Relaxed surfaces of SiC2N4 (Pn-3m)

Miller indices refer to the conventional cell with roughly a = 6.7 Å. A slab's termination, or an adsorbate's site, needn't be the most stable one. Unless it was free, the lattice is the bulk crystal's, which may come from another functional.

A (100) slab (16 C, 32 N and 8 Si atoms), relaxed in r2SCAN+rVV10 with the first 22 atoms held:
56
Lattice="6.6372 0 0 0 13.2745 0 0 0 26.0279" pbc="T T F"
C 1.659 1.659 10.871
C 4.978 4.978 10.871
C 1.659 8.297 10.871
C 4.978 11.615 10.871
N 2.352 2.352 11.564
N 4.285 4.285 11.564
N 2.352 8.989 11.564
N 4.285 10.922 11.564
Si 3.319 3.319 12.531
Si 3.319 9.956 12.531
N 4.285 2.352 13.497
N 2.352 4.285 13.497
N 4.285 8.989 13.497
N 2.352 10.922 13.497
C 4.978 1.659 14.19
C 1.659 4.978 14.19
C 4.978 8.297 14.19
C 1.659 11.615 14.19
N 5.671 0.967 14.883
N 0.967 5.671 14.883
N 5.671 7.604 14.883
N 0.967 12.308 14.883
N 0.637 8.529 6.315
N 2.542 0.315 6.487
N 3.804 0.778 6.62
C 0.312 7.635 7.026
C 1.772 13.198 7.366
C 4.498 0.892 7.632
N 6.536 6.682 7.748
N 0.903 12.724 8.059
N 2.049 2.944 8.277
N 5.333 1.1 8.482
C 1.79 4.056 8.604
N 1.611 5.245 8.981
Si 6.515 0.125 9.261
Si 0.345 6.299 9.342
N 5.712 12.211 10.124
N 5.665 5.669 10.165
N 0.922 7.619 10.205
N 0.846 0.978 10.307
Si 0.038 6.679 15.845
Si 6.43 13.069 15.808
N 5.292 11.952 16.34
N 1.055 7.687 16.742
C 4.873 10.926 16.812
N 5.716 5.784 16.909
N 0.51 0.566 17.14
C 4.775 5.042 17.065
N 3.865 4.266 17.244
N 4.359 9.916 17.241
C 1.275 1.497 17.276
N 2.064 2.401 17.429
C 2.068 7.73 17.399
Si 2.395 3.954 18.1
N 3.061 7.782 18.09
Si 4.532 8.65 18.421

A (100) slab (16 C, 32 N and 8 Si atoms), relaxed in r2SCAN+rVV10 with the first 22 atoms held:
56
Lattice="6.6372 0 0 0 13.2745 0 0 0 26.0279" pbc="T T F"
C 1.659 1.659 10.871
C 4.978 4.978 10.871
C 1.659 8.297 10.871
C 4.978 11.615 10.871
N 2.352 2.352 11.564
N 4.285 4.285 11.564
N 2.352 8.989 11.564
N 4.285 10.922 11.564
Si 3.319 3.319 12.531
Si 3.319 9.956 12.531
N 4.285 2.352 13.497
N 2.352 4.285 13.497
N 4.285 8.989 13.497
N 2.352 10.922 13.497
C 4.978 1.659 14.19
C 1.659 4.978 14.19
C 4.978 8.297 14.19
C 1.659 11.615 14.19
N 5.671 0.967 14.883
N 0.967 5.671 14.883
N 5.671 7.604 14.883
N 0.967 12.308 14.883
N 0.582 8.594 6.365
N 2.54 0.332 6.489
N 3.796 0.804 6.624
C 0.278 7.675 7.055
C 1.769 13.211 7.366
C 4.493 0.909 7.635
N 6.523 6.698 7.755
N 0.898 12.733 8.053
N 2.079 2.945 8.299
N 5.332 1.105 8.483
C 1.809 4.055 8.624
N 1.617 5.242 9.002
Si 6.513 0.127 9.263
Si 0.349 6.297 9.339
N 5.708 12.213 10.121
N 5.668 5.667 10.167
N 0.92 7.619 10.209
N 0.846 0.976 10.31
Si 0.046 6.687 15.842
Si 6.434 13.073 15.808
N 5.301 11.959 16.355
N 1.068 7.7 16.73
C 4.883 10.929 16.818
N 5.73 5.8 16.921
N 0.521 0.576 17.133
C 4.792 5.053 17.07
N 3.887 4.269 17.244
N 4.368 9.915 17.241
C 1.288 1.505 17.266
N 2.082 2.405 17.416
C 2.079 7.735 17.391
Si 2.389 3.976 18.056
N 3.071 7.779 18.085
Si 4.542 8.644 18.413

A (221) slab (20 C, 40 N and 10 Si atoms), relaxed in r2SCAN+rVV10 with the first 38 atoms held:
70
Lattice="9.3865 0 0 4.6932 14.0797 0 0 0 27.596" pbc="T T F"
Si 4.693 0 11.285
N 9.386 4.496 11.424
N 3.326 0.911 11.607
N 6.06 0.911 11.607
C 2.347 1.564 11.838
C 7.04 1.564 11.838
N 4.693 11.407 11.79
N 4.693 5.802 11.886
N 1.367 2.218 12.069
N 8.02 2.218 12.069
N 9.386 12.713 12.251
Si 9.386 3.129 12.391
C 4.693 11.733 12.944
C 9.386 11.733 12.944
Si 4.693 6.258 13.497
N 9.386 10.753 13.637
N 3.326 7.169 13.819
N 6.06 7.169 13.819
N 9.386 3.584 14.002
C 7.04 7.822 14.05
C 11.733 7.822 14.05
N 4.693 12.06 14.099
N 8.02 8.475 14.281
N 10.753 8.475 14.281
N 4.693 4.891 14.464
Si 9.386 9.386 14.603
C 4.693 3.911 15.157
C 9.386 3.911 15.157
Si 4.693 12.515 15.71
N 4.693 2.931 15.849
N 6.06 13.427 16.032
N 12.713 13.427 16.032
N 9.386 9.842 16.214
C 2.347 0 16.263
C 7.04 0 16.263
N 9.386 4.238 16.311
N 3.326 0.653 16.494
N 6.06 0.653 16.494
N 3.306 4.495 7.22
N 6.08 4.495 7.22
Si 9.386 2.086 7.253
C 2.266 3.868 7.532
C 7.121 3.868 7.532
N 1.293 3.254 7.776
N 8.094 3.254 7.776
Si 4.693 4.628 8.058
N 9.386 1.078 8.723
C 4.693 14.003 9.039
N 4.693 12.824 9.347
N 4.693 4.891 9.662
N 6.062 10.465 9.652
N 12.711 10.465 9.652
C 7.015 9.828 9.971
C 11.758 9.828 9.971
Si 4.693 11.388 10.144
N 7.985 9.139 10.229
N 10.788 9.139 10.229
Si 9.386 8.418 10.601
C 4.693 5.353 10.793
N 9.386 6.821 10.808
C 9.386 5.647 11.146
N 4.693 11.047 16.539
C 9.386 10.988 16.743
Si 4.693 1.558 16.847
N 9.386 12.055 17.27
C 4.693 10.728 17.758
N 4.693 2.091 18.447
N 4.693 10.343 18.886
C 4.693 1.536 19.57
N 4.693 1.078 20.674

A (221) slab (20 C, 40 N and 10 Si atoms), relaxed in r2SCAN+rVV10 with the first 38 atoms held:
70
Lattice="9.3865 0 0 4.6932 14.0797 0 0 0 27.596" pbc="T T F"
Si 4.693 0 11.285
N 9.386 4.496 11.424
N 3.326 0.911 11.607
N 6.06 0.911 11.607
C 2.347 1.564 11.838
C 7.04 1.564 11.838
N 4.693 11.407 11.79
N 4.693 5.802 11.886
N 1.367 2.218 12.069
N 8.02 2.218 12.069
N 9.386 12.713 12.251
Si 9.386 3.129 12.391
C 4.693 11.733 12.944
C 9.386 11.733 12.944
Si 4.693 6.258 13.497
N 9.386 10.753 13.637
N 3.326 7.169 13.819
N 6.06 7.169 13.819
N 9.386 3.584 14.002
C 7.04 7.822 14.05
C 11.733 7.822 14.05
N 4.693 12.06 14.099
N 8.02 8.475 14.281
N 10.753 8.475 14.281
N 4.693 4.891 14.464
Si 9.386 9.386 14.603
C 4.693 3.911 15.157
C 9.386 3.911 15.157
Si 4.693 12.515 15.71
N 4.693 2.931 15.849
N 6.06 13.427 16.032
N 12.713 13.427 16.032
N 9.386 9.842 16.214
C 2.347 0 16.263
C 7.04 0 16.263
N 9.386 4.238 16.311
N 3.326 0.653 16.494
N 6.06 0.653 16.494
N 3.306 4.498 7.223
N 6.08 4.498 7.223
Si 9.386 2.091 7.26
C 2.265 3.872 7.537
C 7.121 3.872 7.537
N 1.292 3.258 7.784
N 8.094 3.258 7.784
Si 4.693 4.626 8.062
N 9.386 1.081 8.729
C 4.693 14.005 9.042
N 4.693 12.824 9.345
N 4.693 4.876 9.668
N 6.061 10.465 9.652
N 12.712 10.465 9.652
C 7.014 9.829 9.97
C 11.758 9.829 9.97
Si 4.693 11.391 10.144
N 7.985 9.14 10.23
N 10.788 9.14 10.23
Si 9.386 8.413 10.583
C 4.693 5.345 10.796
N 9.386 6.822 10.812
C 9.386 5.646 11.147
N 4.693 11.054 16.541
Si 4.693 1.556 16.848
C 9.386 10.983 16.752
N 9.386 12.045 17.29
C 4.693 10.665 17.736
N 4.693 2.07 18.44
N 4.693 10.215 18.841
C 4.693 1.733 19.637
N 4.693 1.471 20.806
